Relaxed structures: F-43m NiMnSb(110) on I4/m XeIF7(112)

3 cells of NiMnSb(110) on 1 of XeIF7(112), with [1-1-2] along [11-1]; the film is strained by +3.5% and +3.2% in the plane and −3.7% along its normal. The learned potential PET-MAD placed the film on the substrate, for up to three pairs of terminations. DFT then relaxed up to 6 Å on each side of the interface, with the rest of the substrate held and the rest of the film rigid, and the same atoms of each slab alone.

The interface (70 F, 10 I, 18 Mn, 18 Ni, 18 Sb and 10 Xe atoms), relaxed in r2SCAN+rVV10:
144
Lattice="7.4328 0 0 0 10.4867 0 0 0 44.8" pbc="T T F"
F 1.576 4.207 6.856
F 1.447 6.77 7.598
F 0.592 9.487 7.633
F 2.874 10.424 7.619
F 4.295 6.958 7.656
F 1.099 1.565 8.081
F 5.06 4.382 8.268
I 2.294 5.216 8.319
Xe 5.624 2.54 8.852
Xe 5.676 7.718 8.913
F 0.582 4.982 9.011
I 1.592 10.43 8.968
F 2.571 3.578 9.279
F 6.205 0.669 9.396
F 2.502 8.8 9.414
F 2.984 0.909 9.863
F 2.547 6.135 9.981
F 7.069 8.531 10.156
F 0.595 1.85 11.207
F 4.578 9.553 11.268
F 4.397 4.325 11.437
F 6.644 5.252 11.512
F 5.043 1.629 11.756
F 4.884 6.88 11.949
F 1.389 9.742 11.977
I 5.953 0.005 12.213
Xe 1.92 2.622 12.537
Xe 1.92 7.865 12.537
I 5.325 5.243 12.847
F 2.463 5.979 13.083
F 6.378 8.869 13.124
F 6.219 3.626 13.282
F 4.644 0 13.525
F 6.857 0.939 13.605
F 6.698 6.182 13.763
F 3.25 3.392 13.874
F 4.288 7.095 14.917
F 0.841 4.304 15.028
F 0.681 9.548 15.186
F 2.895 0 15.266
F 1.319 6.861 15.509
F 1.16 1.618 15.668
F 5.075 4.508 15.708
I 2.214 5.243 15.944
Xe 5.619 2.622 16.254
Xe 5.619 7.865 16.254
I 1.591 0 16.564
F 6.162 0.736 16.8
F 2.644 3.626 16.84
F 2.485 8.869 16.998
F 0.91 5.243 17.242
F 3.123 6.182 17.321
F 2.964 0.939 17.48
F 6.949 8.635 17.591
F 0.554 1.852 18.634
F 4.539 9.548 18.744
F 4.38 4.304 18.903
F 6.593 5.243 18.983
F 5.018 1.618 19.226
F 4.859 6.861 19.384
F 1.341 9.751 19.425
I 5.912 0 19.66
Xe 1.809 7.8 19.819
Xe 1.905 2.628 19.955
F 2.289 5.891 20.176
I 5.287 5.239 20.283
F 6.351 8.886 20.589
F 6.21 3.632 20.722
F 4.581 0.008 20.957
F 6.812 0.932 21.062
F 6.646 6.208 21.184
F 3.238 3.356 21.276
F 1.771 0.496 22.354
F 3.034 6.075 22.699
F 5.394 4.699 23.049
F 2.383 8.654 23.227
F 0.541 6.767 23.352
F 1.372 4.554 23.736
Xe 5.819 2.902 23.829
I 2.252 10.464 24.095
I 2.053 6.171 24.282
Xe 5.494 8.358 24.325
F 2.053 1.884 24.528
F 6.231 1.157 24.756
F 3.316 4.977 25.112
F 0.823 5.695 25.878
F 1.609 8.283 25.858
F 3.272 0.003 26.512
F 5.426 5.904 26.593
F 5.175 3.002 26.802
Mn 4.014 1.489 27.597
Mn 6.488 4.643 27.658
Mn 1.454 8.391 27.716
Ni 1.602 5.619 27.849
Sb 1.497 3.04 27.864
Ni 4.037 9.152 27.9
Sb 6.452 10.05 27.895
Ni 6.58 2.085 27.967
Sb 3.911 6.659 27.963
Mn 0.405 1.225 29.846
Ni 2.834 2.14 29.846
Mn 2.822 4.726 29.787
Ni 5.266 5.626 29.824
Sb 0.289 6.522 29.783
Mn 5.338 8.259 29.812
Sb 5.252 3.039 29.926
Ni 0.347 9.118 29.867
Sb 2.777 10.035 29.868
Ni 1.57 5.634 31.837
Mn 4.088 1.236 31.885
Ni 6.546 2.131 31.881
Sb 1.55 3.036 31.857
Mn 6.566 4.76 31.861
Sb 4.022 6.525 31.856
Mn 1.605 8.224 31.876
Ni 4.062 9.123 31.862
Sb 6.502 10.017 31.863
Mn 0.334 1.264 33.891
Ni 2.811 2.138 33.891
Sb 5.289 3.012 33.891
Mn 2.811 4.76 33.891
Ni 5.289 5.634 33.891
Sb 0.334 6.508 33.891
Mn 5.289 8.256 33.891
Ni 0.334 9.13 33.891
Sb 2.811 10.003 33.891
Mn 4.05 1.264 35.89
Ni 6.527 2.138 35.89
Sb 1.572 3.012 35.89
Mn 6.527 4.76 35.89
Ni 1.572 5.634 35.89
Sb 4.05 6.508 35.89
Mn 1.572 8.256 35.89
Ni 4.05 9.13 35.89
Sb 6.527 10.003 35.89
Mn 0.334 1.264 37.888
Ni 2.811 2.138 37.888
Sb 5.289 3.012 37.888
Mn 2.811 4.76 37.888
Ni 5.289 5.634 37.888
Sb 0.334 6.508 37.888
Mn 5.289 8.256 37.888
Ni 0.334 9.13 37.888
Sb 2.811 10.003 37.888

The slab of I4/m XeIF7(112) alone (70 F, 10 I and 10 Xe atoms), relaxed in r2SCAN+rVV10:
90
Lattice="7.4328 0 0 0 10.4867 0 0 0 32" pbc="T T F"
F 1.576 4.207 6.587
F 1.447 6.77 7.329
F 2.874 10.424 7.35
F 4.295 6.958 7.387
F 0.592 9.487 7.364
F 1.099 1.565 7.812
F 5.06 4.382 7.999
I 2.294 5.216 8.05
Xe 5.624 2.54 8.583
Xe 5.676 7.718 8.644
F 0.582 4.982 8.742
I 1.592 10.43 8.699
F 2.571 3.578 9.01
F 6.205 0.669 9.127
F 2.502 8.8 9.145
F 2.984 0.909 9.594
F 2.547 6.135 9.712
F 7.069 8.531 9.887
F 0.595 1.85 10.938
F 4.578 9.553 10.998
F 4.397 4.325 11.168
F 6.644 5.252 11.243
F 5.043 1.629 11.487
F 4.884 6.88 11.68
F 1.389 9.742 11.708
I 5.953 0.005 11.944
Xe 1.92 2.622 12.268
Xe 1.92 7.865 12.268
I 5.325 5.243 12.578
F 2.463 5.979 12.814
F 6.378 8.869 12.855
F 6.219 3.626 13.013
F 4.644 0 13.256
F 6.857 0.939 13.336
F 6.698 6.182 13.494
F 3.25 3.392 13.605
F 4.288 7.095 14.648
F 0.841 4.304 14.759
F 0.681 9.548 14.918
F 2.895 0 14.997
F 1.319 6.861 15.24
F 1.16 1.618 15.399
F 5.075 4.508 15.439
I 2.214 5.243 15.675
Xe 5.619 2.622 15.985
Xe 5.619 7.865 15.985
I 1.591 0 16.295
F 6.162 0.736 16.531
F 2.644 3.626 16.571
F 2.485 8.869 16.73
F 0.91 5.243 16.973
F 3.123 6.182 17.052
F 2.964 0.939 17.211
F 6.949 8.635 17.322
F 0.554 1.852 18.365
F 4.539 9.548 18.476
F 4.38 4.304 18.634
F 6.593 5.243 18.713
F 5.018 1.618 18.957
F 4.859 6.861 19.115
F 1.341 9.751 19.155
I 5.912 0 19.391
Xe 1.869 2.635 19.706
Xe 1.888 7.872 19.706
I 5.288 5.246 20.018
F 2.426 6.002 20.265
F 6.351 8.87 20.295
F 6.188 3.626 20.459
F 4.597 10.483 20.695
F 6.822 0.923 20.79
F 6.669 6.181 20.936
F 3.188 3.405 21.033
F 4.246 7.184 22.098
F 0.81 4.368 22.331
F 1.105 9.644 22.317
F 1.331 6.954 22.764
F 5.004 4.534 22.856
F 3.177 0.258 22.955
F 1.234 1.689 22.968
I 2.198 5.322 23.232
Xe 5.58 2.651 23.389
Xe 5.637 7.967 23.363
I 1.604 0.071 23.906
F 6.168 0.816 23.943
F 2.646 3.725 24.158
F 0.897 5.364 24.539
F 2.512 9.009 24.507
F 3.162 6.246 24.581
F 7.012 8.719 24.613
F 2.599 1.075 25.179

The strained slab of F-43m NiMnSb(110) alone (18 Mn, 18 Ni and 18 Sb atoms), relaxed in r2SCAN+rVV10:
54
Lattice="7.4328 0 0 0 10.4867 0 0 0 23.04" pbc="T T F"
Sb 1.426 3.069 6.4
Sb 3.904 6.564 6.4
Sb 6.382 10.06 6.4
Mn 4.038 1.234 6.565
Ni 6.473 2.132 6.598
Mn 6.515 4.729 6.565
Ni 1.518 5.628 6.598
Mn 1.56 8.225 6.565
Ni 3.996 9.123 6.598
Mn 0.276 1.27 8.474
Ni 2.706 2.174 8.469
Sb 5.138 3.079 8.484
Mn 2.753 4.766 8.474
Ni 5.184 5.669 8.469
Sb 0.183 6.574 8.484
Mn 5.231 8.261 8.474
Ni 0.229 9.165 8.469
Sb 2.66 10.07 8.484
Mn 3.977 1.283 10.491
Ni 6.427 2.17 10.493
Sb 1.438 3.066 10.495
Mn 6.454 4.778 10.491
Ni 1.472 5.665 10.493
Sb 3.916 6.562 10.495
Mn 1.499 8.274 10.491
Ni 3.95 9.161 10.493
Sb 6.393 10.057 10.495
Mn 0.231 1.296 12.519
Ni 2.709 2.17 12.519
Sb 5.186 3.044 12.519
Mn 2.709 4.792 12.519
Ni 5.186 5.666 12.519
Sb 0.231 6.54 12.519
Mn 5.186 8.287 12.519
Ni 0.231 9.161 12.519
Sb 2.709 10.035 12.519
Mn 3.948 1.296 14.517
Ni 6.425 2.17 14.517
Sb 1.47 3.044 14.517
Mn 6.425 4.792 14.517
Ni 1.47 5.666 14.517
Sb 3.948 6.54 14.517
Mn 1.47 8.287 14.517
Ni 3.948 9.161 14.517
Sb 6.425 10.035 14.517
Mn 0.231 1.296 16.516
Ni 2.709 2.17 16.516
Sb 5.186 3.044 16.516
Mn 2.709 4.792 16.516
Ni 5.186 5.666 16.516
Sb 0.231 6.54 16.516
Mn 5.186 8.287 16.516
Ni 0.231 9.161 16.516
Sb 2.709 10.035 16.516
